Relaxed surfaces of Sc3SiN2 (P63/mmc)

Miller indices refer to the conventional cell with roughly a = 3.2 Å, c = 18.7 Å. A slab's termination, or an adsorbate's site, needn't be the most stable one. Unless it was free, the lattice is the bulk crystal's, which may come from another functional.

A (10-10) slab (16 N, 24 Sc and 8 Si atoms), relaxed in r2SCAN with the first 24 atoms held:
48
Lattice="3.2051 0 0 0 18.6053 0 0 0 28.7787" pbc="T T F"
Si 0 4.651 6.78
Sc 1.603 2.404 7.213
Sc 1.603 6.899 7.213
N 0 1.269 8.073
N 0 8.033 8.073
Si 1.603 4.651 8.883
Sc 1.603 9.329 9.075
Sc 1.603 18.579 9.075
Sc 0 2.506 9.901
Sc 0 6.797 9.901
N 0 10.631 9.901
N 0 17.277 9.901
N 1.603 1.328 10.826
N 1.603 7.975 10.826
Sc 1.603 11.808 10.826
Sc 1.603 16.1 10.826
Sc 0 0 11.751
Si 0 4.651 11.751
Sc 0 9.303 11.751
Si 0 13.954 11.751
Sc 1.603 2.506 12.677
Sc 1.603 6.797 12.677
N 1.603 10.631 12.677
N 1.603 17.277 12.677
N 0 1.335 13.609
N 0 7.967 13.609
Sc 0 11.818 13.592
Sc 0 16.09 13.592
Sc 1.603 9.309 14.5
Sc 1.603 18.599 14.5
Si 1.603 4.651 14.571
Si 1.603 13.954 14.553
Sc 0 2.475 15.502
Sc 0 6.828 15.502
N 0 10.643 15.458
N 0 17.265 15.458
N 1.603 1.276 16.339
N 1.603 8.027 16.339
Sc 1.603 11.868 16.375
Sc 1.603 16.04 16.375
Sc 0 9.331 17.185
Sc 0 18.577 17.185
Si 0 13.954 17.447
N 1.603 10.595 18.199
N 1.603 17.313 18.199
Sc 0 11.713 19.077
Sc 0 16.195 19.077
Si 1.603 13.954 19.524

A (10-13) slab (20 N, 30 Sc and 10 Si atoms), relaxed in r2SCAN with the first 21 atoms held:
60
Lattice="3.2051 0 0 1.6026 20.3838 0 0 0 27.926" pbc="T T F"
N 1.603 15.392 11.731
Si 1.603 11.603 12.063
Sc 3.205 13.939 12.095
Sc 1.603 3.558 12.517
Sc 3.205 6.223 12.696
Sc 1.603 8.888 12.875
Si 1.603 0.844 13.33
Sc 1.603 18.891 13.298
N 3.205 17.438 13.661
N 3.205 4.255 13.843
Sc 1.603 15.848 13.963
N 1.603 7.057 14.083
N 3.205 14.258 14.265
Si 3.205 10.469 14.596
Sc 1.603 12.805 14.628
Sc 3.205 2.424 15.051
Sc 1.603 5.089 15.23
Sc 3.205 7.754 15.409
Sc 3.205 17.757 15.831
Si 1.603 20.094 15.863
N 1.603 16.304 16.195
Sc 1.603 5.736 7.555
Si 1.603 3.072 8.024
Sc 3.205 0.799 8.362
N 3.205 6.19 8.703
N 3.205 19.749 8.676
Sc 1.603 18.103 8.994
N 1.603 9.063 9.233
N 3.205 16.555 9.245
Sc 1.603 15.11 9.566
Si 3.205 12.664 9.748
Sc 3.205 4.505 9.985
Sc 3.205 9.941 10
Sc 1.603 7.34 10.131
Sc 3.205 19.967 10.805
Si 3.205 1.782 11.137
N 1.603 18.52 11.117
N 1.603 5.25 11.295
Sc 3.205 16.957 11.463
N 3.205 8.086 11.597
N 1.603 3.143 16.373
Sc 3.205 14.723 16.463
N 3.205 5.944 16.585
N 1.603 13.127 16.819
Sc 3.205 11.658 17.149
Si 1.603 9.305 17.261
Sc 1.603 1.345 17.72
Sc 3.205 4.032 17.737
Sc 1.603 6.665 17.903
Si 3.205 19.081 18.173
Sc 1.603 16.599 18.346
N 3.205 15.176 18.672
Sc 1.603 13.623 18.924
N 3.205 2.222 18.981
N 1.603 4.899 19.185
N 3.205 12.028 19.324
Si 3.205 8.345 19.493
Sc 1.603 10.644 19.693
Sc 1.603 2.988 20.182
Sc 3.205 5.684 20.421

A (0001) slab (4 N, 6 Sc and 2 Si atoms), relaxed in r2SCAN with the first 5 atoms held:
12
Lattice="3.2051 0 0 -1.6026 2.7757 0 0 0 31.3597" pbc="T T F"
Sc 0 1.85 12.461
Si 0 0 14.607
Sc 0 1.85 16.753
N 1.603 0.925 17.93
Sc 0 0 19.258
Sc 1.603 0.925 7.451
N 0 1.85 8.627
Sc 0 0 9.959
N 1.603 0.925 11.294
N 0 1.85 20.56
Sc 1.603 0.925 21.781
Si 0 0 23.995

A (10-12) slab (16 N, 24 Sc and 8 Si atoms), relaxed in r2SCAN with the first 18 atoms held:
48
Lattice="3.2051 0 0 0 19.4159 0 0 0 27.8589" pbc="T T F"
N 0 18.572 12.093
Sc 1.603 9.993 12.429
Sc 0 7.327 12.6
Sc 1.603 17.035 12.6
Sc 1.603 4.661 12.77
N 0 15.498 13.106
Sc 1.603 14.105 13.656
Si 1.603 2.076 13.929
N 1.603 8.335 13.866
Si 0 11.784 13.929
N 0 5.525 13.993
Sc 0 19.171 14.203
N 1.603 17.779 14.753
Sc 0 9.199 15.089
Sc 1.603 6.533 15.259
Sc 0 16.241 15.259
Sc 0 3.868 15.43
N 1.603 14.704 15.766
Sc 1.603 6.29 7.591
Si 1.603 3.685 8.366
N 0 7.031 8.662
Sc 0 1.427 8.98
N 1.603 0.05 9.491
Sc 0 17.88 10.033
Sc 0 5.318 10.106
Sc 1.603 8.057 10.069
N 1.603 16.36 10.487
Sc 0 14.956 10.978
N 0 8.972 11.237
N 1.603 6.273 11.305
Si 1.603 12.54 11.437
Si 0 2.8 11.51
Sc 1.603 0.564 11.589
Si 1.603 11.061 16.349
Sc 0 13.297 16.27
Si 0 1.32 16.422
N 1.603 4.888 16.622
N 0 7.587 16.554
Sc 1.603 18.32 16.881
N 0 16.916 17.372
Sc 0 5.804 17.79
Sc 1.603 8.542 17.753
Sc 1.603 15.396 17.826
N 0 13.81 18.368
Sc 1.603 12.434 18.879
N 1.603 6.829 19.197
Si 0 10.176 19.493
Sc 0 7.571 20.268

A (20-23) slab (32 N, 48 Sc and 16 Si atoms), relaxed in r2SCAN with the first 51 atoms held:
96
Lattice="3.2051 0 0 1.6026 38.131 0 0 0 29.1038" pbc="T T F"
Sc 3.205 15.307 11.756
Sc 1.603 20.399 11.947
Sc 1.603 36.919 11.852
Si 1.603 13.011 12.19
Sc 1.603 29.882 12.173
N 3.205 9.566 12.367
Sc 3.205 27.234 12.529
N 3.205 35.421 12.465
N 3.205 19.048 12.593
N 1.603 6.772 12.69
Si 3.205 3.327 12.867
Sc 1.603 24.587 12.885
Sc 1.603 34.069 13.11
Sc 1.603 17.55 13.206
Sc 1.603 1.031 13.302
Sc 1.603 10.513 13.528
Si 3.205 31.773 13.545
N 1.603 28.328 13.722
N 3.205 16.052 13.819
Sc 3.205 7.866 13.883
N 1.603 37.811 13.948
N 3.205 25.534 14.045
Sc 1.603 5.218 14.239
Si 1.603 22.089 14.222
Sc 1.603 14.701 14.465
Sc 3.205 36.312 14.56
Sc 3.205 19.793 14.656
Si 3.205 12.405 14.899
Sc 3.205 29.275 14.882
N 1.603 8.96 15.076
Sc 1.603 26.628 15.238
N 1.603 34.814 15.173
N 1.603 18.442 15.302
N 3.205 6.166 15.399
Si 1.603 2.721 15.576
Sc 3.205 23.981 15.593
Sc 3.205 33.463 15.819
Sc 3.205 16.944 15.915
Sc 3.205 0.425 16.011
Sc 3.205 9.907 16.236
Si 1.603 31.167 16.253
N 3.205 27.722 16.431
N 1.603 15.446 16.528
Sc 1.603 7.26 16.592
N 3.205 37.204 16.656
N 1.603 24.928 16.753
Sc 3.205 4.612 16.948
Si 3.205 21.483 16.931
Sc 3.205 14.095 17.173
Sc 1.603 35.706 17.269
Sc 1.603 19.187 17.365
Sc 1.603 25.838 7.605
Sc 1.603 2.134 7.941
Si 3.205 4.424 8.006
N 3.205 0.841 8.546
Si 1.603 23.292 8.566
N 3.205 26.648 8.623
Sc 1.603 6.532 8.926
Sc 3.205 21.08 9.308
Sc 3.205 37.519 9.252
N 1.603 36.04 9.812
N 1.603 19.744 9.917
Si 1.603 3.973 10.031
N 3.205 7.426 10.019
Sc 1.603 27.779 9.955
Sc 3.205 25.048 10.184
Sc 3.205 34.701 10.403
Sc 3.205 1.697 10.604
Sc 3.205 18.171 10.585
Si 1.603 32.33 11.041
N 3.205 28.774 11.05
N 1.603 0.292 11.224
N 1.603 16.724 11.154
Sc 1.603 8.504 11.277
N 1.603 26.087 11.312
Sc 3.205 5.794 11.519
Si 3.205 22.629 11.777
Si 1.603 11.859 17.36
Sc 1.603 28.71 17.565
N 3.205 8.382 17.802
Sc 3.205 25.993 17.825
N 3.205 34.184 17.896
N 3.205 17.77 17.967
N 1.603 5.628 18.083
Sc 1.603 16.324 18.536
Sc 1.603 32.851 18.505
Sc 1.603 9.431 18.93
Si 3.205 30.575 18.992
N 1.603 27.14 19.145
Sc 3.205 6.715 19.169
N 3.205 14.751 19.206
Sc 1.603 13.416 19.814
Sc 3.205 28.007 20.123
N 1.603 7.813 20.49
Si 3.205 11.193 20.538
Sc 3.205 8.644 21.504
